Relaxed structures from a DFT study of these cases, among others:
- the reaction InBr* + F* + HBr(g) → InBr2* + HF(g) at a top In atom (originally bonded to 6 F) on InF3(01-12)
- the reaction InBr2* + F* → In vacancy + InFBr2(g) at a top In atom (originally bonded to 6 F) on InF3(01-12)
- the reaction In* + 3 F* → In vacancy + InF3(g) at a top In atom (originally bonded to 6 F) on InF3(01-12)
- the reaction In* + 3 F* + 2 HBr(g) → In vacancy + InFBr2(g) + 2 HF(g) at a top In atom (originally bonded to 6 F) on InF3(01-12)
- the vacancy left by removing a top In atom (originally bonded to 6 F) and 3 F on InF3(01-12)
- the etch reaction InF3(s) + 2 HBr(g) → InFBr2(g) + 2 HF(g) of bulk InF3 (R-3c)
- gaseous InFBr2
- the reaction InBr* + F* + SiBr4(g) → InBr2* + SiFBr3(g) at a top In atom (originally bonded to 6 F) on InF3(01-12)

They can include metastable forms and reference structures, such as a clean host or a free molecule. Learned potentials proposed many of the starting structures, and made any amorphous part.

A slab (Br2F70In24), relaxed in r2SCAN+rVV10 with the first 24 atoms held:
96
Lattice="11.4597 0 0 5.7299 10.2496 0 0 0 30" pbc="T T F"
F 4.925 1.24 6.003
F 10.655 1.24 6.003
F 7.801 6.435 6
F 13.531 6.436 6
F 10.554 8.828 6.565
F 16.284 8.828 6.565
F 7.689 9.105 6.56
F 13.419 9.105 6.56
F 5.389 3.709 6.727
F 11.118 3.709 6.727
F 2.524 3.971 6.723
F 8.254 3.971 6.723
In 0.406 0.037 7.272
In 6.136 0.037 7.272
F 1.966 1.437 7.312
F 7.696 1.437 7.312
In 3.796 2.465 7.317
In 9.526 2.465 7.317
In 6.662 5.218 7.319
In 12.392 5.218 7.319
F 4.825 6.239 7.313
F 10.555 6.239 7.314
In 9 7.645 7.278
In 14.73 7.645 7.277
F 4.717 0.985 8.48
F 10.463 0.999 8.483
F 7.559 6.718 8.464
F 13.287 6.718 8.461
F 9.625 8.374 9.125
F 15.353 8.38 9.122
F 6.77 9.616 9.149
F 12.498 9.571 9.116
F 3.714 3.344 9.193
F 9.455 3.325 9.211
F 6.616 4.302 9.182
F 12.348 4.292 9.181
F 11.571 6.75 10.504
F 5.837 6.772 10.51
F 2.999 0.871 10.634
F 8.752 0.863 10.632
F 8.788 5.915 10.62
F 14.52 5.907 10.6
F 5.966 1.765 10.665
F 11.683 1.752 10.766
In 4.102 2.563 11.089
In 9.82 2.564 11.132
In 6.935 5.111 11.085
In 12.678 5.095 11.083
In 9.802 7.648 11.083
In 15.514 7.651 11.082
In 12.667 10.236 11.085
In 6.945 10.233 11.155
F 7.965 8.481 11.547
F 13.651 8.459 11.481
F 5.093 4.304 11.575
F 10.838 4.296 11.605
F 16.604 9.337 11.585
F 10.866 9.353 11.581
F 2.324 3.447 11.682
F 8.044 3.462 11.671
F 7.109 0.675 13.04
F 4.307 1.801 13.018
F 7.208 5.918 12.988
F 12.984 5.872 12.998
F 4.379 6.854 12.984
F 10.181 6.884 12.988
F 9.966 1.881 13.119
F 1.366 0.609 13.173
F 6.368 3.478 13.715
F 14.918 9.26 13.695
F 12.067 3.404 13.787
F 9.183 9.212 13.88
F 6.224 8.661 14.673
F 12.055 8.65 14.701
F 3.445 4.05 14.759
In 4.902 2.545 14.865
F 9.094 4.107 14.904
In 13.019 4.945 14.853
In 7.187 5.021 14.862
In 4.344 7.749 14.855
In 10.191 7.684 14.898
In 13.455 10.175 14.875
In 10.539 2.625 14.982
In 7.722 10.123 15.022
F 8.43 6.583 15.367
F 3.211 1.524 15.51
F 11.399 6.143 15.456
F 5.591 6.233 15.511
F 14.22 6.512 15.472
F 6.053 0.971 15.586
F 8.793 1.558 15.554
F 6.104 3.736 16.167
F 11.889 3.798 16.217
F 14.689 9.009 16.162
Br 11.606 0.822 16.585
Br 9.255 8.997 16.975

A slab (Br2F70In24), relaxed in r2SCAN+rVV10 with the first 24 atoms held:
96
Lattice="11.4597 0 0 5.7299 10.2496 0 0 0 30" pbc="T T F"
F 4.925 1.24 6.003
F 10.655 1.24 6.003
F 7.801 6.435 6
F 13.531 6.436 6
F 10.554 8.828 6.565
F 16.284 8.828 6.565
F 7.689 9.105 6.56
F 13.419 9.105 6.56
F 5.389 3.709 6.727
F 11.118 3.709 6.727
F 2.524 3.971 6.723
F 8.254 3.971 6.723
In 0.406 0.037 7.272
In 6.136 0.037 7.272
F 1.966 1.437 7.312
F 7.696 1.437 7.312
In 3.796 2.465 7.317
In 9.526 2.465 7.317
In 6.662 5.218 7.319
In 12.392 5.218 7.319
F 4.825 6.239 7.313
F 10.555 6.239 7.314
In 9 7.645 7.278
In 14.73 7.645 7.277
F 4.723 0.984 8.48
F 10.47 1.008 8.486
F 7.56 6.715 8.465
F 13.287 6.718 8.462
F 9.612 8.386 9.125
F 15.349 8.379 9.123
F 6.772 9.611 9.147
F 12.486 9.566 9.119
F 3.713 3.314 9.21
F 9.459 3.35 9.194
F 6.616 4.29 9.173
F 12.337 4.302 9.185
F 5.829 6.776 10.497
F 11.562 6.761 10.509
F 8.728 0.877 10.579
F 8.788 5.927 10.618
F 14.509 5.908 10.61
F 3.006 0.862 10.661
F 5.941 1.761 10.712
F 11.684 1.751 10.758
In 4.085 2.563 11.136
In 9.815 2.563 11.098
In 6.932 5.114 11.065
In 12.663 5.104 11.091
In 15.509 7.649 11.086
In 9.797 7.663 11.082
In 12.665 10.236 11.088
In 6.94 10.23 11.152
F 13.649 8.46 11.484
F 8.043 3.468 11.646
F 5.089 4.308 11.565
F 10.823 4.296 11.606
F 7.968 8.489 11.582
F 16.594 9.34 11.581
F 10.862 9.364 11.596
F 2.297 3.442 11.666
F 7.147 0.657 13.043
F 7.204 5.946 12.952
F 12.947 5.888 13.005
F 4.38 6.865 12.992
F 10.16 6.964 13.01
F 4.249 1.806 13.1
F 9.938 1.829 13.057
F 1.369 0.554 13.174
F 12.101 3.375 13.737
F 6.38 3.482 13.679
F 14.908 9.219 13.721
F 9.181 9.32 14.024
F 3.491 4.173 14.437
F 9.092 4.055 14.79
In 13.014 4.9 14.837
In 7.225 5.024 14.808
F 12.047 8.68 14.794
In 4.922 2.647 14.882
In 10.549 2.581 14.896
In 10.192 7.713 14.938
In 15.751 7.693 14.892
F 6.156 8.667 14.925
In 13.48 10.19 14.897
In 7.6 10.15 15.093
F 8.462 6.554 15.327
F 11.403 6.132 15.424
F 5.575 6.176 15.448
F 6.093 1.032 15.543
F 11.608 0.958 15.645
F 8.911 1.495 15.62
F 14.197 6.441 15.559
F 11.795 3.73 16.172
F 6.205 3.77 16.162
F 14.671 8.98 16.188
Br 2.97 1.976 16.43
Br 9.067 8.847 17.045

A slab (Br2F70In24), relaxed in r2SCAN+rVV10 with the first 24 atoms held:
96
Lattice="11.4597 0 0 5.7299 10.2496 0 0 0 30" pbc="T T F"
F 4.925 1.24 6.003
F 10.655 1.24 6.003
F 7.801 6.435 6
F 13.531 6.436 6
F 10.554 8.828 6.565
F 16.284 8.828 6.565
F 7.689 9.105 6.56
F 13.419 9.105 6.56
F 5.389 3.709 6.727
F 11.118 3.709 6.727
F 2.524 3.971 6.723
F 8.254 3.971 6.723
In 0.406 0.037 7.272
In 6.136 0.037 7.272
F 1.966 1.437 7.312
F 7.696 1.437 7.312
In 3.796 2.465 7.317
In 9.526 2.465 7.317
In 6.662 5.218 7.319
In 12.392 5.218 7.319
F 4.825 6.239 7.313
F 10.555 6.239 7.314
In 9 7.645 7.278
In 14.73 7.645 7.277
F 4.716 0.981 8.479
F 10.485 1.021 8.492
F 7.538 6.735 8.459
F 13.285 6.721 8.458
F 9.638 8.372 9.12
F 15.336 8.376 9.131
F 6.778 9.62 9.146
F 12.488 9.557 9.119
F 3.716 3.335 9.2
F 9.461 3.354 9.189
F 6.609 4.305 9.179
F 12.353 4.31 9.193
F 8.726 0.882 10.546
F 11.61 6.784 10.535
F 8.807 5.921 10.572
F 14.507 5.922 10.618
F 5.827 6.784 10.553
F 3.003 0.878 10.676
F 5.958 1.776 10.665
F 11.705 1.753 10.792
In 6.931 0 11.077
In 4.107 2.578 11.108
In 9.822 2.555 11.087
In 6.956 5.123 11.069
In 12.671 5.098 11.11
In 9.817 7.648 11.08
In 15.498 7.663 11.1
In 6.95 10.217 11.159
F 7.967 8.457 11.516
F 8.051 3.464 11.632
F 5.108 4.32 11.58
F 10.816 4.306 11.567
F 13.678 8.523 11.581
F 10.86 9.371 11.586
F 16.582 9.361 11.554
F 2.331 3.456 11.69
F 7.21 0.732 13.005
F 4.311 1.804 13.046
F 7.297 5.937 12.952
F 12.99 5.88 13.029
F 10.174 6.885 12.986
F 4.25 6.962 13.05
F 9.928 1.857 13.057
F 1.312 0.404 13.221
F 12.05 3.428 13.702
F 6.415 3.473 13.686
F 9.078 9.171 13.927
F 15.125 9.362 13.883
F 12.053 8.701 14.449
F 3.403 4.016 14.654
In 7.258 5.019 14.819
In 13.46 10.207 14.848
In 4.933 2.616 14.861
In 10.567 2.576 14.899
F 9.104 4.047 14.866
In 12.978 4.89 14.858
In 10.242 7.712 14.887
In 15.633 7.667 15.012
In 7.787 10.227 15.142
F 5.477 6.025 15.164
F 8.48 6.585 15.383
F 6.105 1.04 15.546
F 11.428 6.16 15.46
F 11.915 1.205 15.623
F 9.007 1.416 15.641
F 3.272 1.59 15.615
F 14.197 6.333 15.678
F 6.178 3.746 16.161
F 11.809 3.745 16.188
F 14.279 8.866 16.205
Br 6.135 8.618 16.452
Br 9.637 9.111 16.982

A slab (Br2F70In24), relaxed in r2SCAN+rVV10 with the first 24 atoms held:
96
Lattice="11.4597 0 0 5.7299 10.2496 0 0 0 30" pbc="T T F"
F 4.925 1.24 6.003
F 10.655 1.24 6.003
F 7.801 6.435 6
F 13.531 6.436 6
F 10.554 8.828 6.565
F 16.284 8.828 6.565
F 7.689 9.105 6.56
F 13.419 9.105 6.56
F 5.389 3.709 6.727
F 11.118 3.709 6.727
F 2.524 3.971 6.723
F 8.254 3.971 6.723
In 0.406 0.037 7.272
In 6.136 0.037 7.272
F 1.966 1.437 7.312
F 7.696 1.437 7.312
In 3.796 2.465 7.317
In 9.526 2.465 7.317
In 6.662 5.218 7.319
In 12.392 5.218 7.319
F 4.825 6.239 7.313
F 10.555 6.239 7.314
In 9 7.645 7.278
In 14.73 7.645 7.277
F 4.713 0.98 8.476
F 10.468 1.018 8.491
F 7.562 6.714 8.464
F 13.299 6.712 8.466
F 9.628 8.35 9.136
F 15.362 8.379 9.12
F 12.484 9.548 9.108
F 6.77 9.612 9.144
F 3.71 3.34 9.199
F 9.475 3.394 9.17
F 6.619 4.297 9.182
F 12.342 4.319 9.205
F 8.72 0.876 10.549
F 5.84 6.756 10.502
F 3.014 0.862 10.62
F 5.963 1.764 10.646
F 8.802 5.898 10.623
F 14.525 5.902 10.643
F 11.574 6.728 10.551
F 11.71 1.749 10.717
In 9.835 2.551 11.03
In 4.101 2.562 11.097
In 6.945 5.1 11.088
In 12.687 5.083 11.135
In 9.801 7.636 11.104
In 15.527 7.656 11.081
In 12.657 10.233 11.07
In 6.962 10.234 11.152
F 13.663 8.467 11.47
F 8.077 3.449 11.631
F 5.11 4.29 11.595
F 7.961 8.474 11.551
F 10.863 9.342 11.581
F 16.608 9.362 11.567
F 2.307 3.407 11.709
F 10.876 4.217 11.678
F 7.076 0.639 13.03
F 4.346 1.758 12.999
F 9.968 1.77 12.98
F 7.228 5.928 12.983
F 4.468 6.947 12.994
F 10.155 6.858 13.007
F 13.004 5.822 13.057
F 1.398 0.642 13.164
F 6.471 3.448 13.709
F 14.893 9.311 13.686
F 9.175 9.16 13.927
F 11.985 3.488 14.113
F 3.654 4.198 14.452
F 12.029 8.556 14.75
In 10.346 2.529 14.832
In 4.922 2.595 14.819
F 6.236 8.833 14.791
F 9.075 4.129 14.878
In 7.153 5.049 14.861
In 10.173 7.595 14.946
In 4.4 7.868 14.861
In 13.365 10.117 14.876
In 13.205 5.008 14.967
In 7.787 10.232 15.037
F 8.404 6.568 15.446
F 14.254 6.726 15.433
F 5.965 0.94 15.543
F 8.619 1.583 15.474
F 3.202 1.66 15.478
F 11.347 6 15.473
F 5.623 6.326 15.507
F 6.088 3.771 16.156
F 14.744 9.158 16.166
Br 11.656 1.181 16.566
F 13.116 4.078 16.685
Br 9.236 9.056 16.978
